Relaxed point defects in Ag2TeO2F4 (Pbcn)

Each is one defect in a periodic cell, named by the atoms that it adds and removes. Nearby atoms may have rearranged, and its site needn't be the most stable one. Unless it was free, the lattice is the bulk crystal's, which may come from another functional.

One F vacancy (Ag32F63O32Te16, charge +1), loosely relaxed in r2SCAN+rVV10:
143
Lattice="-9.4335 0 6.3367 9.4335 0 6.3367 0 17.0541 0" pbc="T T T"
F -1.03 5.027 0.8
F -1.122 7.692 0.758
Ag -0.086 1.27 1.561
Te 0.057 6.47 1.564
Ag 2.367 9.93 1.611
Ag -0.025 11.675 1.634
Te 2.336 14.989 1.579
F 1.013 7.994 2.265
F -3.502 7.777 2.413
F -3.463 13.621 2.432
F 1.243 13.628 2.427
F -3.47 16.376 2.376
F 1.256 16.395 2.357
F -3.577 5.098 2.455
O 3.48 6.352 3.028
O -1.295 14.976 3.032
O -0.953 6.32 3.121
O 3.406 14.967 3.055
O -3.4 2.165 3.233
O 1.246 2.293 3.23
O -3.679 10.613 3.243
O 1.067 10.666 3.339
F -1.191 0.8 3.889
F 3.383 0.781 3.884
F 3.455 3.517 3.851
F -5.841 9.22 3.943
F 3.627 9.276 3.908
F 3.688 12.032 3.939
F -1.279 3.562 3.966
F -1.089 9.181 3.973
F -1.124 11.948 3.993
F -5.804 11.967 3.954
Te -2.329 2.128 4.71
Te 2.35 2.175 4.697
Ag -2.376 7.173 4.741
Ag 7.012 7.219 4.725
Te -4.717 10.572 4.74
Ag -2.378 13.976 4.74
Ag 7.034 13.986 4.745
Ag -4.732 15.761 4.73
Ag -0.012 15.8 4.732
Ag -4.741 5.398 4.793
Ag 4.633 5.413 4.791
Ag 0.133 5.617 4.814
Ag -7.07 7.217 4.788
Te -0.022 10.576 4.8
Te 4.734 10.622 4.757
Ag 2.298 13.924 4.752
Ag 4.634 15.781 4.776
Ag 2.489 7.328 4.853
F -8.103 0.699 5.5
F -3.413 0.708 5.459
F 5.948 0.725 5.549
F 1.216 0.847 5.494
F -3.452 3.476 5.537
F 5.987 3.473 5.487
F 1.314 3.601 5.508
F -3.619 9.178 5.512
F -3.623 11.952 5.54
F -8.086 3.431 5.624
F 1.097 9.212 5.597
F 5.797 9.225 5.566
F -8.318 11.915 5.638
F 1.027 11.969 5.644
F 5.828 11.972 5.604
O -5.883 2.095 6.088
O 8.148 2.148 6.15
O -1.3 2.147 6.215
O 3.433 2.2 6.163
O -5.763 10.595 6.233
O 3.629 10.651 6.207
O -1.102 10.564 6.268
O 8.4 10.556 6.283
O -8.27 6.312 6.426
O -8.181 14.926 6.449
O 1.263 15.023 6.437
O -3.662 6.372 6.508
O 5.798 6.374 6.457
O 5.941 14.932 6.456
O -3.456 14.952 6.469
O 1.177 6.403 6.552
F -1.278 13.586 7.037
F -5.792 4.952 7.142
F -5.868 7.752 7.097
F -6.036 13.575 7.126
F 8.097 13.579 7.107
F 3.414 13.654 7.069
F -5.987 16.329 7.072
F 8.139 16.333 7.054
F -1.284 16.352 7.125
F 3.428 16.409 7.132
F -0.992 5.07 7.196
F 3.667 5.055 7.197
F -1.044 7.778 7.215
F 3.677 7.84 7.164
Ag -4.53 1.142 7.774
Ag 7.058 3.119 7.849
Ag -0.03 1.31 7.903
Ag 4.733 1.347 7.857
Ag -6.963 2.62 7.855
Ag 2.303 3.077 7.869
Ag -2.433 3.16 7.876
Te -4.792 6.395 7.946
Ag -2.405 9.765 7.937
Ag 2.359 9.894 7.934
Ag 7.061 9.874 7.925
Ag -4.689 11.631 7.907
Ag 4.663 11.71 7.922
Te -2.343 14.947 7.916
Te 2.333 15.022 7.915
Te 7.042 14.992 7.911
Te 0.081 6.447 8.018
Te 4.759 6.455 7.957
Ag -0.088 11.645 7.981
F -3.401 13.537 8.72
F 1.274 13.604 8.694
F -3.687 5.073 8.828
F 1.187 5.084 8.826
F -3.723 7.761 8.792
F 1.174 7.818 8.807
F -3.437 16.269 8.804
F 1.234 16.372 8.752
O 3.705 6.469 9.445
O -1.236 14.862 9.363
O 3.407 14.947 9.389
O -0.972 6.396 9.514
O -3.47 2.069 9.566
O 1.22 2.187 9.614
O 1.068 10.646 9.642
O -3.604 10.655 9.636
F 3.453 0.761 10.125
F -1.316 3.438 10.181
F 3.412 3.505 10.201
F -1.281 0.685 10.252
F -1.102 9.228 10.296
F -1.062 11.988 10.379
Te -2.386 2.058 11.03
Te 2.381 2.081 11.014
Ag 0.03 5.244 11.113
Te 0.012 10.567 11.127
Ag 2.326 13.917 11.081
Ag -0.007 15.733 11.075
F 1.107 9.158 11.891

One F vacancy (Ag32F63O32Te16, charge -1), loosely relaxed in r2SCAN+rVV10:
143
Lattice="-9.4335 0 6.3367 9.4335 0 6.3367 0 17.0541 0" pbc="T T T"
F -1.12 8.047 0.847
F -1.044 5.523 1.105
Ag 2.23 9.704 1.533
Ag -0.006 11.661 1.542
Ag 0.014 1.338 1.596
Ag 2.297 3.25 1.57
Ag -2.094 3.452 1.573
Ag -2.357 9.91 1.6
Te -2.352 14.981 1.588
Te 0.296 6.853 1.674
F 1.142 5.107 2.319
F -3.564 5.164 2.437
F 1.319 13.546 2.411
F -3.416 13.564 2.365
F -3.464 16.315 2.418
F 1.29 16.304 2.409
O 3.588 6.461 3.006
O 3.476 14.905 3.042
O -3.268 2.104 3.122
O -1.273 14.914 3.055
O 0.979 10.472 3.211
O 1.339 2.045 3.286
O -3.658 10.722 3.301
O -0.645 6.804 3.358
F -1.191 0.65 3.944
F 3.599 9.21 3.926
F 3.574 11.934 3.882
F -5.825 12.024 3.926
F -1.026 12.04 3.867
F -5.941 0.61 4.018
F 3.511 0.665 3.984
F -1.212 3.415 3.987
F 3.444 3.435 4.003
F -1.296 9.348 3.971
Te -2.343 2.006 4.692
Ag -4.72 5.337 4.732
Ag 0.137 5.265 4.689
Ag 4.683 5.474 4.72
Ag 2.24 7.177 4.714
Te -0.056 10.587 4.715
Te 4.674 10.581 4.742
Ag 2.39 13.925 4.745
Ag -4.693 15.623 4.737
Te -7.076 1.965 4.777
Te 2.378 2.013 4.778
Te 7.057 2.057 4.772
Ag -2.277 7.049 4.752
Te -4.763 10.625 4.75
Ag -2.344 13.874 4.757
Ag 7.046 13.862 4.752
Ag 0.006 15.687 4.757
Ag 4.742 15.703 4.75
Ag 7.303 7.254 4.961
F -3.493 0.643 5.411
F -8.182 3.361 5.531
F -3.477 3.373 5.478
F 1.108 11.943 5.456
F -8.21 0.614 5.561
F 1.268 0.645 5.574
F 5.949 0.712 5.589
F 1.253 3.375 5.603
F 5.99 3.47 5.551
F 0.993 9.205 5.551
F -3.669 9.277 5.562
F 5.781 9.251 5.572
F -3.704 12.012 5.603
F 5.693 12.012 5.572
O 8.284 10.755 6.147
O -1.365 2.024 6.235
O 8.129 2.124 6.247
O -8.467 6.494 6.239
O 3.566 10.634 6.192
O -5.878 10.666 6.198
O -1.113 10.749 6.196
O -6.076 2.031 6.303
O 3.412 2.063 6.279
O 5.787 6.412 6.412
O -3.664 6.482 6.414
O -3.413 14.919 6.445
O 1.28 14.884 6.439
O 6.016 14.955 6.446
O 1.05 6.425 6.507
O -8.158 14.905 6.473
F 3.69 5.035 7.127
F -5.8 5.116 7.055
F -1.107 5.068 7.14
F 3.6 7.805 7.055
F -5.844 7.872 7.093
F -5.985 13.565 7.092
F -1.256 13.584 7.121
F 3.448 13.561 7.085
F 8.173 13.618 7.081
F -5.962 16.304 7.098
F -1.248 16.32 7.12
F 3.455 16.308 7.091
F 8.177 16.36 7.136
F -1.122 7.848 7.159
Ag -4.727 1.309 7.935
Ag -0.003 1.313 7.913
Ag 4.731 1.345 7.94
Ag -2.403 3.154 7.893
Te -4.728 6.506 7.892
Te 4.737 6.489 7.903
Ag -2.369 9.829 7.896
Ag 2.333 9.759 7.91
Ag -4.767 11.504 7.919
Ag 4.66 11.544 7.914
Ag 0.051 11.551 7.877
Te -7.052 14.949 7.921
Te 2.365 14.946 7.903
Te -2.352 14.958 7.925
Ag 2.348 3.202 7.958
Te -0.028 6.463 7.974
F -3.679 5.091 8.707
F -3.645 7.852 8.735
F 5.805 7.888 8.672
F -3.429 13.558 8.717
F 1.295 13.557 8.722
F -3.461 16.325 8.719
F 1.264 16.297 8.715
F 1.043 5.057 8.804
F 1.092 7.837 8.779
O 3.66 6.444 9.371
O -1.297 14.929 9.41
O 3.452 14.901 9.364
O -1.09 6.433 9.452
O 1.342 1.995 9.597
O -3.431 2.09 9.62
O -3.645 10.657 9.636
O 1.112 10.693 9.625
F -1.092 9.29 10.233
F -1.08 12.027 10.161
F -1.277 0.681 10.324
F 3.482 3.339 10.325
F -1.274 3.421 10.253
F 3.603 9.264 10.251
Ag 2.327 7.101 11.03
Te -0.022 10.663 11.054
Ag 2.343 13.974 11.077
Ag -0.036 15.686 11.111
Ag -0.166 5.239 11.28
F 1.062 9.331 11.914
F 1.026 12.075 11.879

One Ag vacancy (Ag31F64O32Te16, charge -1), loosely relaxed in r2SCAN+rVV10:
143
Lattice="-9.4335 0 6.3367 9.4335 0 6.3367 0 17.0541 0" pbc="T T T"
F -1.101 5.048 0.814
F -1.118 7.803 0.806
Ag -2.121 2.41 1.528
Ag 2.113 2.354 1.642
Te 0.001 6.418 1.581
Ag -2.358 9.814 1.588
Ag 0.001 11.592 1.583
Te -2.34 14.959 1.58
Te 2.348 14.956 1.585
F 1.101 5.05 2.35
F 1.117 7.806 2.355
F 1.314 13.543 2.418
F -3.407 13.583 2.442
F -3.434 16.308 2.429
F 1.296 16.31 2.415
O -1.216 14.902 3.019
O 3.482 14.898 3.016
O -1.025 6.429 3.094
O 3.623 6.44 3.053
O -3.405 2.122 3.247
O -3.629 10.66 3.284
O 1.095 10.661 3.298
O 1.178 2.069 3.495
F -1.267 3.452 3.894
F -5.81 9.267 3.937
F -1.094 9.27 3.94
F 3.619 9.255 3.94
F -5.787 12.028 3.937
F -1.064 12.029 3.927
F 3.647 12.004 3.935
F -1.31 0.658 3.999
F 3.39 3.483 3.972
F 3.437 0.705 4.059
Te -2.34 2.093 4.732
Ag 0.064 5.345 4.735
Ag 4.714 5.448 4.749
Ag 2.322 7.237 4.726
Te -4.715 10.639 4.749
Ag 2.37 13.977 4.739
Ag 0.118 15.876 4.685
Te -7.095 2.094 4.774
Ag -4.71 5.486 4.75
Ag -2.334 7.209 4.76
Te -0.006 10.638 4.752
Te 4.72 10.612 4.752
Ag 7.067 13.978 4.763
Ag -2.301 14.136 4.764
Ag 4.72 15.737 4.753
Ag -4.718 15.798 4.752
Te 2.376 2.109 4.86
F -8.131 0.66 5.5
F 6 0.707 5.453
F -3.433 3.496 5.499
F 6.039 3.487 5.524
F -3.486 0.774 5.568
F -8.164 3.453 5.614
F -3.622 9.269 5.564
F 1.081 9.281 5.584
F 5.818 9.251 5.562
F -3.646 12.03 5.559
F 1.069 12.021 5.577
F 5.795 12.002 5.57
F 1.319 3.499 5.724
F 1.323 0.761 5.782
O 8.253 2.085 6.017
O -1.282 2.158 6.214
O -5.804 10.663 6.214
O -1.106 10.687 6.206
O 3.639 10.66 6.219
O 8.341 10.658 6.206
O -6.033 2.111 6.261
O 3.519 2.187 6.278
O -8.41 6.429 6.404
O 5.809 6.437 6.445
O 1.077 6.467 6.447
O 1.252 14.925 6.439
O -3.619 6.416 6.472
O -8.207 14.898 6.482
O -3.44 14.923 6.483
O 5.957 14.897 6.489
F -5.787 5.065 7.109
F -1.071 5.114 7.095
F 3.639 5.097 7.07
F -5.819 7.812 7.079
F 3.649 7.831 7.116
F -1.101 7.865 7.103
F 8.127 13.545 7.085
F -6.018 13.578 7.064
F -1.258 13.592 7.101
F 3.395 13.557 7.092
F -5.992 16.305 7.072
F -1.274 16.348 7.128
F 3.456 16.303 7.075
F 8.147 16.31 7.083
Ag -2.433 3.185 7.842
Ag -4.675 1.227 7.896
Ag 4.69 1.23 7.939
Ag -0.002 1.37 7.924
Te -4.739 6.449 7.916
Te 4.739 6.446 7.919
Te 0.002 6.501 7.917
Ag -7.075 9.816 7.911
Ag -2.396 9.832 7.9
Ag 2.401 9.835 7.938
Ag -4.73 11.64 7.917
Ag 0 11.566 7.92
Ag 4.736 11.651 7.921
Te -2.335 14.962 7.937
Te 2.339 14.965 7.904
Ag 2.442 3.182 8
F 1.073 5.113 8.736
F 5.787 5.055 8.719
F -3.647 7.83 8.725
F 1.104 7.864 8.732
F -3.389 13.551 8.745
F 1.263 13.592 8.736
F 1.276 16.348 8.715
F -3.644 5.094 8.764
F 5.823 7.806 8.757
F -3.452 16.297 8.769
O 3.624 6.41 9.367
O -1.074 6.464 9.386
O -1.247 14.921 9.4
O 3.443 14.923 9.358
O -3.511 2.178 9.561
O 1.283 2.167 9.626
O -3.632 10.66 9.621
O 1.107 10.685 9.632
F -1.317 0.756 10.073
F -1.317 3.499 10.115
F 3.483 0.774 10.272
F -1.079 9.278 10.255
F -1.068 12.02 10.263
F 3.436 3.496 10.351
Te -2.373 2.109 10.984
Ag -0.06 5.343 11.1
Ag -2.32 7.232 11.109
Ag 2.336 7.206 11.076
Te 0.008 10.636 11.087
Ag 2.309 14.115 11.075
Ag -0.104 15.863 11.152
F 1.096 9.267 11.898
F 1.066 12.026 11.913

One interstitial F atom (Ag32F65O32Te16, charge +1), loosely relaxed in r2SCAN+rVV10:
145
Lattice="-9.4335 0 6.3367 9.4335 0 6.3367 0 17.0541 0" pbc="T T T"
Te -0.14 6.461 1.295
Ag 0.123 1.299 1.432
Te -2.361 15.03 1.604
F 0.872 8.024 1.651
Ag -2.331 9.832 1.752
Ag 0.345 11.158 1.782
Ag 2.694 9.489 1.888
F 1.117 5.196 1.984
F 1.232 16.307 2.334
F -3.523 7.636 2.44
F 1.228 13.524 2.353
F -3.46 13.65 2.421
F -3.475 16.398 2.399
O 3.593 6.466 2.777
O -1.034 6.412 2.898
O 3.389 14.885 3.004
O -3.328 2.179 3.12
O -1.339 14.997 3.115
O 1.327 2.2 3.192
O -3.696 10.639 3.34
O 1.271 10.577 3.672
F -1.121 0.813 3.783
F 3.443 0.752 3.941
F -1.252 3.579 3.926
F 3.465 3.551 3.917
F -0.967 12 3.902
F -5.771 9.124 4.044
F 1.31 7.251 4.053
F 3.793 9.21 4.077
F -1.015 9.276 4.147
F -5.891 11.839 4.106
F 3.732 12.066 4.124
Te -2.284 2.089 4.621
Ag 0.055 5.572 4.615
Ag 4.445 5.829 4.631
Te 2.366 2.162 4.697
Ag -4.532 5.377 4.677
Ag -2.281 7.232 4.686
Ag -2.425 13.826 4.743
Ag 2.252 13.961 4.705
Ag -4.725 15.687 4.694
Ag -0.038 15.804 4.738
Ag 6.996 14.074 4.765
Ag 4.608 15.753 4.766
Te -4.705 10.506 4.862
Te 4.818 10.669 4.911
Te -0.01 10.703 4.974
F -3.369 0.661 5.303
F 6.066 3.55 5.291
F -3.475 3.38 5.443
F -8.152 0.66 5.489
F 1.24 0.818 5.49
F 5.978 0.781 5.548
F 1.257 3.546 5.475
Ag 2.591 7.785 5.546
F -8.041 3.415 5.618
F -3.512 9.174 5.584
F -3.721 11.982 5.638
F 5.934 9.315 5.709
F -8.227 11.915 5.73
F 5.866 12.023 5.783
F 0.98 12.15 5.787
O 8.246 2.246 5.915
O -8.772 6.351 5.962
O -5.934 1.989 6.143
F 0.955 9.483 6.115
O -1.3 2.114 6.155
O 3.41 2.204 6.195
O 5.613 6.486 6.34
O 3.685 10.584 6.339
O -1.276 10.879 6.276
O -3.413 6.245 6.411
O -5.712 10.447 6.383
O -8.21 14.882 6.401
O -3.453 15.021 6.435
O 1.265 15.075 6.415
O 1.015 6.37 6.474
O 8.534 10.542 6.456
O 5.968 15.01 6.482
F -5.735 7.571 6.74
F 7.997 7.688 6.926
F -5.579 4.881 6.982
F 8.182 4.996 7.033
F 3.504 5.171 7.047
F 3.39 13.648 7.011
F -1.229 13.749 6.976
F -6.032 16.262 7.038
F -6.044 13.53 7.056
F 8.122 13.642 7.149
F 3.458 16.401 7.118
F 8.167 16.4 7.127
F -1.016 4.997 7.225
F -1.132 7.778 7.212
F -1.338 16.462 7.21
F 3.68 7.98 7.437
Ag 7.182 2.874 7.728
Ag -2.594 3.125 7.726
Ag -4.722 1.117 7.8
Ag 0.027 1.371 7.846
Te -4.622 6.379 7.77
Ag 4.693 1.34 7.869
Ag -6.934 3.095 7.876
Ag 2.314 3.157 7.886
Te 4.728 6.379 7.93
Te -7.132 14.91 7.873
Te -2.378 15.002 7.903
Te 2.338 15.032 7.885
Te -0.008 6.438 8.002
Ag -2.373 9.883 7.992
Ag -4.797 11.623 8.039
Ag -0.312 11.819 8.118
Ag 4.624 11.824 8.067
Ag 2.418 10.072 8.189
F 5.786 4.907 8.52
F -3.652 7.874 8.534
F -3.382 13.514 8.634
F 1.115 7.835 8.71
F 1.255 13.629 8.659
F -3.565 5.124 8.805
F 1.148 5.119 8.822
F -3.522 16.249 8.828
F 1.268 16.378 8.751
O 3.427 14.887 9.345
O 3.698 6.268 9.431
O -1.284 14.855 9.361
O -3.545 2.009 9.475
O -1.008 6.402 9.53
O 1.247 2.167 9.622
O 0.951 10.821 9.651
F -1.311 3.296 9.835
O -3.572 10.734 9.754
F 3.446 0.674 10.14
F -1.361 0.614 10.163
F 3.484 3.402 10.226
F -1.121 9.342 10.398
F -1.078 12.084 10.634
Te -2.412 2.049 10.898
Te 2.4 2.021 11.028
Ag -0.257 4.859 11.044
Ag 2.282 7.087 10.981
Ag -2.45 7.309 10.97
Ag 2.309 13.891 11.03
Ag -0.025 15.724 11.056
Te 0.043 10.628 11.228
F 1.195 9.211 11.771

One interstitial F atom (Ag32F65O32Te16, charge -1), loosely relaxed in r2SCAN+rVV10:
145
Lattice="-9.4335 0 6.3367 9.4335 0 6.3367 0 17.0541 0" pbc="T T T"
F -1.19 5.024 0.818
Ag 0.076 1.342 1.529
Te -0.115 6.461 1.556
Ag 0.108 11.146 1.603
Te 2.339 14.931 1.574
Te -2.328 15.001 1.571
F 1.049 5.124 2.32
F 0.97 7.865 2.314
F -3.425 13.638 2.409
F 1.264 13.555 2.385
F 1.269 16.322 2.377
F -3.44 16.357 2.388
O 3.511 6.636 2.929
O 3.429 14.904 3.039
O 1.443 2.145 3.145
O -1.13 6.395 3.071
O -1.266 14.98 3.05
O -3.388 2.09 3.246
O -3.613 10.726 3.279
O 1.193 10.659 3.374
F -1.041 9.263 3.928
F -5.782 12.042 3.902
F -1.013 12.006 3.888
F -1.207 0.744 4.008
F 3.488 0.682 3.989
F -1.235 3.436 3.961
F 3.494 3.496 4.035
F 3.64 9.292 4.02
F 3.683 12.047 3.961
Ag 4.677 5.562 4.639
Te 2.369 2.074 4.718
Ag 2.349 7.279 4.734
Te -4.72 10.636 4.73
Ag -2.328 13.9 4.73
Ag 2.319 13.938 4.738
Ag -4.71 15.717 4.735
Ag -0.008 15.729 4.743
Ag 4.712 15.706 4.742
Te -7.046 2.025 4.802
Te -2.364 2.085 4.758
Ag -0.018 5.444 4.758
Ag -4.672 5.599 4.786
Ag -2.324 7.28 4.769
Te 0.017 10.632 4.776
Te 4.753 10.653 4.784
F -3.48 3.51 5.446
F -3.471 0.696 5.506
F 1.206 0.737 5.46
F 1.237 3.432 5.495
F 6.009 3.455 5.468
F -3.602 9.276 5.486
F -8.148 0.628 5.558
F 5.996 0.702 5.6
F 1.083 9.281 5.639
F 5.84 9.291 5.607
F -8.337 12.015 5.605
F -3.657 12.024 5.575
F 1.056 12.019 5.639
F 5.821 12.046 5.622
F -8.101 3.341 5.772
O 8.2 2.164 6.102
O -5.943 1.977 6.239
O 3.382 2.086 6.239
O -5.824 10.68 6.174
O -1.145 10.676 6.183
O 3.655 10.719 6.24
O 8.355 10.7 6.216
O -1.409 2.161 6.313
O -8.633 6.472 6.325
O 1.096 6.419 6.41
O 5.774 6.369 6.404
O -8.173 14.909 6.442
O -3.418 14.921 6.425
O 1.256 14.968 6.44
O -3.523 6.55 6.517
O 6.009 14.967 6.451
F -6.111 7.468 6.682
F -5.668 5.133 7.001
F 3.627 5.006 7.055
F 3.629 7.772 7.093
F -6.014 13.55 7.092
F -1.262 13.567 7.084
F 3.427 13.638 7.069
F 8.16 13.609 7.113
F -5.976 16.268 7.084
F -1.262 16.336 7.105
F 3.431 16.36 7.096
F 8.186 16.381 7.098
F -1.068 5.162 7.25
F 8.153 7.843 7.175
F -0.985 7.877 7.238
Ag -2.646 3.322 7.833
Ag -4.718 1.23 7.913
Ag 4.722 1.279 7.906
Ag 2.336 2.985 7.949
Ag 7.103 2.986 7.871
Te 4.709 6.378 7.884
Te -4.72 6.705 7.891
F -4.625 8.702 7.94
Ag -6.92 9.594 7.896
Ag 6.947 9.832 7.894
Ag 2.463 9.894 7.943
Ag -0.075 11.451 7.934
Ag -4.731 11.592 7.926
Ag 4.726 11.738 7.928
Te -2.344 14.947 7.898
Te 2.332 14.999 7.91
Ag -0.075 1.348 7.96
Ag -6.738 3.351 7.987
Te 0.135 6.488 7.961
Ag -2.418 9.7 7.966
F 1.208 5.024 8.648
F 1.325 7.87 8.632
F -3.963 4.994 8.712
F 5.781 4.981 8.681
F 5.794 7.748 8.711
F -3.417 13.557 8.709
F 1.277 13.59 8.702
F -3.458 16.28 8.731
F 1.242 16.367 8.725
F -3.251 7.26 9.099
O 3.64 6.334 9.361
O -1.262 14.909 9.365
O 3.42 14.956 9.371
O -3.478 1.986 9.581
O -0.696 6.516 9.578
O 1.116 10.721 9.629
O 1.238 2.17 9.723
O -3.586 10.718 9.67
F -1.335 3.372 10.073
F 3.441 0.7 10.212
F 3.638 9.28 10.219
F -1.273 0.643 10.255
F -1.076 9.316 10.273
F -1.04 12.051 10.283
F 3.423 3.454 10.361
Ag 2.177 7.122 10.946
Te -2.381 2.033 11.022
Ag 0.038 5.03 11.09
Te 0.024 10.656 11.092
Ag 2.352 13.943 11.072
Ag -2.358 13.959 11.083
Ag -0.004 15.702 11.078
Ag -2.153 7.136 11.215
F 1.09 9.269 11.875

One interstitial O atom (Ag32F64O33Te16, charge -2), loosely relaxed in r2SCAN+rVV10:
145
Lattice="-9.4335 0 6.3367 9.4335 0 6.3367 0 17.0541 0" pbc="T T T"
F -1.21 5.026 0.861
F -1.345 7.882 0.992
Ag 0.183 1.516 1.477
Ag 0.015 11.577 1.532
Te -0.144 6.477 1.582
Te 2.319 14.943 1.632
F 1.07 5.119 2.18
F 1.03 7.818 2.32
F -3.417 13.573 2.35
F 1.224 16.364 2.345
F 1.2 13.582 2.44
F -3.469 16.284 2.411
F -3.545 4.987 2.63
F -3.568 7.724 2.568
O 1.738 2.289 2.938
O 3.578 6.263 3.028
O -1.265 14.896 3.022
O -3.226 1.907 3.159
O -1.062 6.366 3.162
O -3.735 10.735 3.204
O 3.319 14.947 3.155
O 1.056 10.686 3.278
F -1.147 9.215 3.785
F 3.628 11.944 3.78
F -1.166 11.956 3.848
F 3.638 0.703 3.884
F -1.013 3.183 3.865
F -1.186 0.544 4.133
F 3.542 9.228 4.053
F 3.684 3.505 4.168
Te 2.49 2.074 4.6
Te -2.282 2.002 4.723
Ag 2.316 7.165 4.658
Te -0.111 10.554 4.675
Te 4.682 10.602 4.721
Te -4.833 10.65 4.658
Ag -2.361 13.915 4.721
Ag 0.062 15.589 4.694
Ag -4.719 15.719 4.749
Te -7.028 1.991 4.765
Ag 0.033 5.332 4.764
Ag 2.31 13.711 4.784
Ag -7.076 13.97 4.769
Ag 4.696 15.724 4.769
Ag 4.722 5.709 4.859
Ag -2.505 6.955 4.887
Ag 7.294 7.088 4.927
F 1.254 0.706 5.114
Ag -5.004 5.402 5.07
F -3.306 3.552 5.178
F 1.299 3.368 5.4
F 6.098 3.474 5.399
F -3.767 9.262 5.382
F -3.489 0.708 5.499
F 6.045 0.737 5.546
F 1.006 9.2 5.467
F -3.751 12.035 5.487
F 5.715 12.054 5.519
F -8.132 0.617 5.582
F 0.886 11.931 5.619
F -8.03 3.386 5.683
F 5.726 9.296 5.667
O 8.252 2.178 6.057
O -1.287 10.523 6.078
O -5.915 10.722 6.121
O 3.529 10.788 6.135
O 3.327 1.926 6.22
O -5.925 1.987 6.199
O 8.26 10.736 6.186
O -1.446 2.174 6.345
O -8.813 6.595 6.268
O 1.263 6.257 6.439
O -3.452 14.856 6.432
O 1.288 14.972 6.423
O 6.005 14.96 6.431
O -8.167 14.873 6.477
O 5.863 6.272 6.637
F -6.113 6.964 6.781
O -3.197 7.16 6.952
F -0.674 7.93 7.149
F -1.3 13.486 7.093
F 3.441 13.63 7.058
F 8.159 13.602 7.051
F -5.966 16.243 7.134
F -1.287 16.26 7.081
F 3.448 16.328 7.139
F 8.167 16.377 7.131
O -4.745 4.916 7.161
F -1 5.15 7.165
F -6.038 13.526 7.229
F 3.749 4.895 7.337
F 3.737 7.702 7.273
Ag -2.918 3.502 7.735
Ag 7.08 3.036 7.819
Ag 2.403 9.797 7.822
Ag -4.645 11.451 7.843
Ag 4.644 11.677 7.846
Ag -4.687 1.237 7.862
Ag -0.114 1.32 7.932
Ag 4.749 1.284 7.871
Ag 2.274 2.941 7.88
Te 0.223 6.438 7.936
Ag -2.627 9.344 7.869
Ag -7.101 9.754 7.877
Ag 6.947 9.899 7.89
Ag -0.241 11.002 7.867
Te -2.358 14.879 7.894
Te 2.324 14.964 7.917
Te 7.089 14.978 7.895
Ag -6.356 3.662 7.984
F -5.087 8.627 8.01
Te 4.794 6.327 8.115
Te -4.573 6.629 8.065
F 1.214 4.958 8.727
F 1.459 7.751 8.67
F -3.449 13.509 8.714
F 1.269 13.553 8.666
F -3.477 16.216 8.72
F 1.229 16.327 8.732
F -3.341 5.383 9.158
O -1.271 14.868 9.358
O 3.412 14.899 9.381
O -3.371 1.984 9.492
O -0.729 6.549 9.473
F -3.575 7.696 9.531
O 3.716 6.336 9.587
O -3.61 10.606 9.643
O 0.992 10.646 9.58
O 1.245 2.085 9.693
F -1.229 3.34 9.987
F 3.491 9.318 10.149
F -1.222 0.606 10.226
F 3.439 0.618 10.197
F 3.489 3.322 10.217
F -1.168 11.993 10.175
F 3.527 12.045 10.165
F -1.142 9.232 10.321
Te -2.303 2.047 10.955
Ag -0.023 5.081 11.073
Ag 2.172 7.28 11.056
Te -0.095 10.653 11.054
Ag -2.385 13.936 11.06
Ag -0.019 15.694 11.102
F 0.966 12.079 11.819
F 1.037 9.361 11.92
